Relaxed structures from a DFT study of Al(N(CH3)2) adsorbed on Al/Co-terminated CoAl(110)

They can include metastable forms and reference structures, such as a clean host or a free molecule. Learned potentials proposed many of the starting structures, and made any amorphous part.

A slab (Al33C2Co32H6N), relaxed in rev-vdW-DF2 with the first 32 atoms held:
74
Lattice="9.8332 0 0 -3.2777 9.2708 0 0 0 25" pbc="T T F"
Al 0 0 6
Co 2.458 0 6
Al 4.917 0 6
Co 7.375 0 6
Co -0.819 2.318 6
Al 1.639 2.318 6
Co 4.097 2.318 6
Al 6.555 2.318 6
Al -1.639 4.635 6
Co 0.819 4.635 6
Al 3.278 4.635 6
Co 5.736 4.635 6
Co -2.458 6.953 6
Al 0 6.953 6
Co 2.458 6.953 6
Al 4.917 6.953 6
Co 0.819 1.159 8.007
Al 3.278 1.159 8.007
Co 5.736 1.159 8.007
Al 8.194 1.159 8.007
Al 0 3.477 8.007
Co 2.458 3.477 8.007
Al 4.917 3.477 8.007
Co 7.375 3.477 8.007
Co -0.819 5.794 8.007
Al 1.639 5.794 8.007
Co 4.097 5.794 8.007
Al 6.555 5.794 8.007
Al -1.639 8.112 8.007
Co 0.819 8.112 8.007
Al 3.278 8.112 8.007
Co 5.736 8.112 8.007
Al 0 0 10.026
Co 2.456 0.006 10
Al 4.917 0 10.009
Co -0.813 2.317 10
Al 1.637 2.315 10.025
Co 4.093 2.318 9.998
Al 6.564 2.311 10.016
Al -1.639 4.635 10.009
Co 0.821 4.632 9.998
Al 3.278 4.636 10.024
Co 5.734 4.639 9.998
Al -0.009 6.96 10.016
Co 2.462 6.952 9.998
Al 4.918 6.955 10.025
Co 7.368 6.953 10
Co 4.1 9.264 10
Co 5.742 1.127 11.932
Co 7.406 3.482 11.932
Co -0.852 5.789 11.932
Co 0.813 8.144 11.932
Co 0.821 1.162 11.954
Co 2.47 3.493 11.982
Co 4.085 5.777 11.983
Co 5.734 8.109 11.954
Al 8.193 1.16 12.14
Al 4.971 3.438 12.069
Al 1.583 5.833 12.068
Al -1.638 8.111 12.14
Al 3.279 1.186 12.168
Al 0.024 3.487 12.168
Al 6.53 5.784 12.168
Al 3.276 8.085 12.168
Al 3.275 4.636 13.882
N 3.258 4.64 15.665
H 2.049 2.917 15.811
H 4.463 6.365 15.826
C 2.552 3.65 16.46
C 3.943 5.639 16.469
H 3.244 3.098 17.125
H 1.782 4.123 17.1
H 4.694 5.173 17.135
H 3.232 6.198 17.108

A slab (Al33C2Co32H6N), relaxed in rev-vdW-DF2 with the first 32 atoms held:
74
Lattice="9.8332 0 0 -3.2777 9.2708 0 0 0 25" pbc="T T F"
Al 0 0 6
Co 2.458 0 6
Al 4.917 0 6
Co 7.375 0 6
Co -0.819 2.318 6
Al 1.639 2.318 6
Co 4.097 2.318 6
Al 6.555 2.318 6
Al -1.639 4.635 6
Co 0.819 4.635 6
Al 3.278 4.635 6
Co 5.736 4.635 6
Co -2.458 6.953 6
Al 0 6.953 6
Co 2.458 6.953 6
Al 4.917 6.953 6
Co 0.819 1.159 8.007
Al 3.278 1.159 8.007
Co 5.736 1.159 8.007
Al 8.194 1.159 8.007
Al 0 3.477 8.007
Co 2.458 3.477 8.007
Al 4.917 3.477 8.007
Co 7.375 3.477 8.007
Co -0.819 5.794 8.007
Al 1.639 5.794 8.007
Co 4.097 5.794 8.007
Al 6.555 5.794 8.007
Al -1.639 8.112 8.007
Co 0.819 8.112 8.007
Al 3.278 8.112 8.007
Co 5.736 8.112 8.007
Al 0 0 10.026
Co 2.456 0.006 10
Al 4.917 0 10.009
Co -0.812 2.317 10
Al 1.637 2.315 10.025
Co 4.093 2.318 9.998
Al 6.565 2.311 10.016
Al -1.639 4.636 10.009
Co 0.821 4.632 9.998
Al 3.278 4.636 10.024
Co 5.734 4.639 9.998
Al -0.009 6.96 10.016
Co 2.462 6.952 9.998
Al 4.918 6.955 10.025
Co 7.368 6.953 10
Co 4.1 9.264 10
Co 5.742 1.127 11.932
Co 7.407 3.482 11.932
Co -0.851 5.789 11.932
Co 0.814 8.144 11.932
Co 0.822 1.162 11.954
Co 2.47 3.493 11.982
Co 4.085 5.778 11.983
Co 5.734 8.109 11.954
Al 8.193 1.16 12.14
Al 4.972 3.437 12.068
Al 1.584 5.833 12.069
Al -1.637 8.111 12.14
Al 3.28 1.186 12.168
Al 0.025 3.487 12.168
Al 6.531 5.784 12.168
Al 3.276 8.085 12.168
Al 3.279 4.635 13.881
N 3.281 4.626 15.665
H 2.11 2.876 15.809
H 4.454 6.374 15.827
C 2.607 3.613 16.459
C 3.958 5.63 16.469
H 3.32 3.069 17.107
H 1.837 4.062 17.115
H 4.73 5.172 17.118
H 3.246 6.166 17.126
